Relaxed structures: F-43m GaP(110) on Fd-3m ZnAl2O4(100)

3 cells of GaP(110) on 2 of ZnAl2O4(100), with [001] along [011]; the film is strained by +4.9% and −1.1% in the plane and −1.3% along its normal. The learned potential PET-MAD placed the film on the substrate, for up to three pairs of terminations. DFT then relaxed up to 6 Å on each side of the interface, with the rest of the substrate held and the rest of the film rigid, and the same atoms of each slab alone.

The interface (36 Al, 30 Ga, 72 O, 30 P and 18 Zn atoms), relaxed in r2SCAN+rVV10:
186
Lattice="5.7 0 0 0 11.4001 0 0 0 50.4" pbc="T T F"
O 1.222 3.282 6.763
O 1.222 8.982 6.763
Al 5.586 4.091 7.344
O 4.199 5.044 7.255
Al 5.586 9.791 7.344
O 4.199 10.744 7.255
Zn 2.373 2.898 8.15
Zn 2.373 8.599 8.15
Al 4.188 5.674 8.977
Al 4.188 11.374 8.977
O 5.65 1.139 9.057
O 0.074 4.367 9.118
O 5.65 6.839 9.057
O 0.074 10.068 9.118
O 2.756 1.27 9.184
O 2.756 6.97 9.184
O 2.735 4.435 9.344
O 2.735 10.135 9.344
Al 1.321 0.015 9.404
Al 1.321 5.715 9.404
Zn 5.686 2.701 10.185
Zn 5.686 8.401 10.185
O 4.08 0.008 11.047
O 4.08 5.708 11.047
O 1.575 0.033 11.191
Al 2.866 1.433 11.209
Al 2.852 4.278 11.209
O 1.575 5.733 11.191
Al 2.866 7.133 11.209
Al 2.852 9.978 11.209
O 1.579 2.838 11.317
O 4.114 2.848 11.309
O 1.579 8.538 11.317
O 4.114 8.548 11.309
Zn 5.621 0 12.223
Zn 5.621 5.7 12.223
O 2.85 1.587 13.108
O 2.85 4.113 13.108
O 2.85 7.287 13.108
O 2.85 9.813 13.108
Al 1.425 2.85 13.223
Al 4.275 2.85 13.223
Al 1.425 8.55 13.223
Al 4.275 8.55 13.223
O 0 1.587 13.337
O 0 4.113 13.337
O 0 7.287 13.337
O 0 9.813 13.337
Zn 2.85 0 14.23
Zn 2.85 5.7 14.23
O 1.263 2.85 15.123
O 4.437 2.85 15.123
O 1.263 8.55 15.123
O 4.437 8.55 15.123
Al 0 1.425 15.238
Al 0 4.275 15.238
Al 0 7.125 15.238
Al 0 9.975 15.238
O 1.263 0 15.352
O 4.437 0 15.352
O 1.263 5.7 15.352
O 4.437 5.7 15.352
Zn 2.85 2.85 16.245
Zn 2.85 8.55 16.245
O 0 1.263 17.139
O 0 4.437 17.139
O 0 6.963 17.139
O 0 10.137 17.139
Al 1.425 0 17.253
Al 4.275 0 17.253
Al 1.425 5.7 17.253
Al 4.275 5.7 17.253
O 2.85 1.263 17.368
O 2.85 4.437 17.368
O 2.85 6.963 17.368
O 2.85 10.137 17.368
Zn 0 2.85 18.261
Zn 0 8.55 18.261
O 1.587 0 19.154
O 4.113 0 19.154
O 1.587 5.7 19.154
O 4.113 5.7 19.154
Al 2.85 1.425 19.268
Al 2.85 4.275 19.268
Al 2.85 7.125 19.268
Al 2.85 9.975 19.268
O 1.587 2.85 19.383
O 4.113 2.85 19.383
O 1.587 8.55 19.383
O 4.113 8.55 19.383
Zn 0.004 0 20.296
Zn 5.699 5.693 20.292
O 2.859 1.591 21.164
O 2.851 4.108 21.173
O 2.842 7.288 21.17
O 2.851 9.806 21.163
Al 1.424 2.848 21.282
Al 4.283 2.844 21.282
Al 4.27 8.547 21.269
Al 1.415 8.553 21.278
O 0.01 1.586 21.42
O 0.002 4.096 21.407
O 5.692 7.3 21.398
O 5.688 9.806 21.417
Zn 2.996 0.001 22.234
Zn 2.909 5.697 22.294
O 1.28 2.842 23.18
O 4.416 2.832 23.233
O 1.258 8.547 23.176
O 4.387 8.552 23.219
Al 5.641 4.281 23.32
O 4.496 5.695 23.321
Al 5.634 7.109 23.299
O 4.52 0.014 23.376
Al 0.007 1.407 23.369
O 1.299 5.705 23.419
Al 5.653 9.978 23.355
O 1.413 11.351 23.377
Zn 2.791 2.644 24.282
Zn 2.784 8.745 24.26
O 0.196 4.29 25.22
Al 1.216 5.729 25.199
O 0.181 7.16 25.197
Al 1.461 11.264 25.152
O 0.337 1.252 25.26
O 0.152 10.072 25.252
Ga 4.777 0.114 26.236
P 3.116 9.739 26.347
P 3.254 2.012 26.416
Ga 4.641 3.933 26.547
P 3.148 5.847 26.51
Ga 4.664 7.735 26.469
P 0.32 0.143 28.312
Ga 1.741 2.041 28.27
Ga 1.715 9.652 28.31
P 0.349 3.953 28.418
Ga 1.758 5.857 28.424
P 0.312 7.76 28.392
Ga 4.6 0.149 30.218
P 3.156 2.032 30.208
P 3.16 9.654 30.209
Ga 4.582 3.918 30.263
P 3.191 5.847 30.282
Ga 4.576 7.766 30.265
P 0.319 0.144 32.136
Ga 1.741 2.044 32.136
P 0.319 3.944 32.136
Ga 1.741 5.844 32.136
P 0.319 7.744 32.136
Ga 1.741 9.644 32.136
Ga 4.591 0.144 34.031
P 3.169 2.044 34.031
Ga 4.591 3.944 34.031
P 3.169 5.844 34.031
Ga 4.591 7.744 34.031
P 3.169 9.644 34.031
P 0.319 0.144 35.927
Ga 1.741 2.044 35.927
P 0.319 3.944 35.927
Ga 1.741 5.844 35.927
P 0.319 7.744 35.927
Ga 1.741 9.644 35.927
Ga 4.591 0.144 37.823
P 3.169 2.044 37.823
Ga 4.591 3.944 37.823
P 3.169 5.844 37.823
Ga 4.591 7.744 37.823
P 3.169 9.644 37.823
P 0.298 0.144 39.727
Ga 1.73 2.043 39.696
P 0.298 3.944 39.727
Ga 1.73 5.843 39.696
P 0.298 7.744 39.727
Ga 1.73 9.643 39.696
P 3.177 2.041 41.605
P 3.177 5.841 41.605
P 3.177 9.641 41.605
Ga 4.591 0.141 41.676
Ga 4.591 3.941 41.676
Ga 4.591 7.741 41.676
Ga 1.359 2.037 43.068
Ga 1.359 5.837 43.068
Ga 1.359 9.637 43.068
P 0.194 0.137 43.666
P 0.194 3.937 43.666
P 0.194 7.737 43.666

The strained slab of F-43m GaP(110) alone (30 Ga and 30 P atoms), relaxed in r2SCAN+rVV10:
60
Lattice="5.7 0 0 0 11.4001 0 0 0 30.72" pbc="T T F"
P 3.046 2.022 6.673
P 3.046 5.822 6.672
P 3.046 9.621 6.673
Ga 4.211 0.122 7.272
Ga 4.21 3.922 7.272
Ga 4.21 7.722 7.272
P 0.328 0.124 8.736
Ga 1.742 2.025 8.665
P 0.326 3.925 8.736
Ga 1.742 5.824 8.665
P 0.327 7.724 8.736
Ga 1.743 9.623 8.665
Ga 4.58 0.127 10.645
P 3.15 2.027 10.614
Ga 4.58 3.927 10.646
P 3.149 5.827 10.614
Ga 4.58 7.727 10.645
P 3.15 9.627 10.614
P 0.32 0.128 12.517
Ga 1.742 2.028 12.517
P 0.32 3.928 12.517
Ga 1.742 5.828 12.517
P 0.32 7.728 12.517
Ga 1.742 9.628 12.517
Ga 4.592 0.128 14.413
P 3.17 2.028 14.413
Ga 4.592 3.928 14.413
P 3.17 5.828 14.413
Ga 4.592 7.728 14.413
P 3.17 9.628 14.413
P 0.32 0.128 16.309
Ga 1.742 2.028 16.309
P 0.32 3.928 16.309
Ga 1.742 5.828 16.309
P 0.32 7.728 16.309
Ga 1.742 9.628 16.309
Ga 4.592 0.128 18.205
P 3.17 2.028 18.205
Ga 4.592 3.928 18.205
P 3.17 5.828 18.205
Ga 4.592 7.728 18.205
P 3.17 9.628 18.205
P 0.298 0.128 20.109
Ga 1.731 2.027 20.077
P 0.298 3.928 20.109
Ga 1.731 5.827 20.077
P 0.298 7.728 20.109
Ga 1.731 9.627 20.077
P 3.178 2.025 21.987
P 3.178 5.825 21.987
P 3.178 9.625 21.987
Ga 4.592 0.124 22.058
Ga 4.592 3.925 22.058
Ga 4.592 7.725 22.058
Ga 1.36 2.021 23.45
Ga 1.36 5.821 23.45
Ga 1.36 9.621 23.45
P 0.195 0.121 24.048
P 0.195 3.921 24.048
P 0.195 7.721 24.048

The interface (36 Al, 30 Ga, 72 O, 30 P and 18 Zn atoms), relaxed in r2SCAN+rVV10:
186
Lattice="5.7 0 0 0 11.4001 0 0 0 50.4" pbc="T T F"
O 1.256 3.025 6.676
O 1.256 8.725 6.676
O 4.095 4.468 7.185
O 4.095 10.168 7.185
Al 5.627 3.745 7.352
Al 5.627 9.445 7.352
Zn 2.728 3.066 7.817
Zn 2.728 8.766 7.817
O 5.605 1.133 8.854
Al 4.187 5.597 8.913
O 5.605 6.833 8.854
Al 4.187 11.297 8.913
O 2.794 1.261 8.998
O 0.087 4.39 9.01
O 2.794 6.961 8.998
O 0.087 10.09 9.01
Al 1.339 0.062 9.224
O 2.712 4.457 9.241
Al 1.339 5.763 9.224
O 2.712 10.157 9.241
Zn 5.699 2.673 10.061
Zn 5.699 8.373 10.061
O 4.083 0.008 10.917
O 4.083 5.708 10.917
O 1.557 0.072 11.028
Al 2.865 1.448 11.043
O 1.557 5.772 11.028
Al 2.865 7.148 11.043
Al 2.824 4.289 11.079
Al 2.824 9.989 11.079
O 1.567 2.847 11.187
O 4.112 2.855 11.169
O 1.567 8.547 11.187
O 4.112 8.555 11.169
Zn 5.629 0.003 12.089
Zn 5.629 5.702 12.089
O 2.85 1.587 12.969
O 2.85 4.113 12.969
O 2.85 7.287 12.969
O 2.85 9.813 12.969
Al 1.425 2.85 13.084
Al 4.275 2.85 13.084
Al 1.425 8.55 13.084
Al 4.275 8.55 13.084
O 0 1.587 13.198
O 0 4.113 13.198
O 0 7.287 13.198
O 0 9.813 13.198
Zn 2.85 0 14.091
Zn 2.85 5.7 14.091
O 1.263 2.85 14.985
O 4.437 2.85 14.985
O 1.263 8.55 14.985
O 4.437 8.55 14.985
Al 0 1.425 15.099
Al 0 4.275 15.099
Al 0 7.125 15.099
Al 0 9.975 15.099
O 1.263 0 15.214
O 4.437 0 15.214
O 1.263 5.7 15.214
O 4.437 5.7 15.214
Zn 2.85 2.85 16.107
Zn 2.85 8.55 16.107
O 0 1.263 17
O 0 4.437 17
O 0 6.963 17
O 0 10.137 17
Al 1.425 0 17.114
Al 4.275 0 17.114
Al 1.425 5.7 17.114
Al 4.275 5.7 17.114
O 2.85 1.263 17.229
O 2.85 4.437 17.229
O 2.85 6.963 17.229
O 2.85 10.137 17.229
Zn 0 2.85 18.122
Zn 0 8.55 18.122
O 1.587 0 19.015
O 4.113 0 19.015
O 1.587 5.7 19.015
O 4.113 5.7 19.015
Al 2.85 1.425 19.13
Al 2.85 4.275 19.13
Al 2.85 7.125 19.13
Al 2.85 9.975 19.13
O 1.587 2.85 19.244
O 4.113 2.85 19.244
O 1.587 8.55 19.244
O 4.113 8.55 19.244
Zn 5.699 0.019 20.121
Zn 5.699 5.68 20.121
O 2.852 1.576 21.044
O 2.852 4.124 21.044
O 2.842 7.276 21.052
Al 1.423 8.55 21.125
Al 4.269 8.55 21.124
O 2.842 9.824 21.052
O 0.026 1.597 21.24
Al 1.447 2.85 21.16
Al 4.268 2.85 21.162
O 0.026 4.103 21.24
O 0.012 7.286 21.203
O 0.012 9.814 21.203
Zn 2.887 0.02 22.246
Zn 2.887 5.68 22.246
O 1.171 8.55 23.039
O 4.454 8.55 23.015
Al 5.673 1.423 23.108
O 1.251 2.85 23.082
O 4.431 2.85 23.078
Al 5.673 4.277 23.108
Al 5.649 7.08 23.064
Al 5.649 10.02 23.064
O 4.55 0.018 23.176
O 4.55 5.682 23.176
O 1.267 5.731 23.445
O 1.267 11.369 23.445
Zn 2.787 8.55 24.02
Zn 2.791 2.85 24.4
Al 1.921 5.92 25.201
Al 1.921 11.18 25.201
O 2.901 1.209 25.339
O 2.901 4.491 25.339
O 3.016 7.238 25.355
O 3.016 9.862 25.355
P 0.019 2.85 26.302
P 5.689 6.597 26.442
P 5.689 10.503 26.442
Ga 4.024 8.55 26.472
Ga 4.298 1.029 26.661
Ga 4.298 4.671 26.661
Ga 1.36 2.85 28.314
Ga 1.366 6.647 28.408
Ga 1.366 10.453 28.408
P 2.794 0.955 28.473
P 2.794 4.745 28.473
P 2.784 8.55 28.461
Ga 4.234 0.965 30.341
P 5.668 2.85 30.279
Ga 4.234 4.735 30.341
P 5.648 6.645 30.312
Ga 4.238 8.55 30.33
P 5.648 10.455 30.312
P 2.8 0.95 32.214
Ga 1.378 2.85 32.214
P 2.8 4.75 32.214
Ga 1.378 6.65 32.214
P 2.8 8.55 32.214
Ga 1.378 10.45 32.214
Ga 4.228 0.95 34.11
P 5.65 2.85 34.11
Ga 4.228 4.75 34.11
P 5.65 6.65 34.11
Ga 4.228 8.55 34.11
P 5.65 10.45 34.11
P 2.8 0.95 36.006
Ga 1.378 2.85 36.006
P 2.8 4.75 36.006
Ga 1.378 6.65 36.006
P 2.8 8.55 36.006
Ga 1.378 10.45 36.006
Ga 4.228 0.95 37.901
P 5.65 2.85 37.901
Ga 4.228 4.75 37.901
P 5.65 6.65 37.901
Ga 4.228 8.55 37.901
P 5.65 10.45 37.901
P 2.821 0.95 39.806
Ga 1.389 2.849 39.774
P 2.821 4.75 39.806
Ga 1.389 6.649 39.774
P 2.821 8.55 39.806
Ga 1.389 10.45 39.774
P 5.642 2.847 41.683
P 5.642 6.647 41.683
P 5.642 10.447 41.683
Ga 4.228 0.946 41.754
Ga 4.228 4.747 41.754
Ga 4.228 8.546 41.754
Ga 1.76 2.843 43.146
Ga 1.76 6.643 43.146
Ga 1.76 10.443 43.146
P 2.925 0.943 43.745
P 2.925 4.743 43.745
P 2.925 8.543 43.745
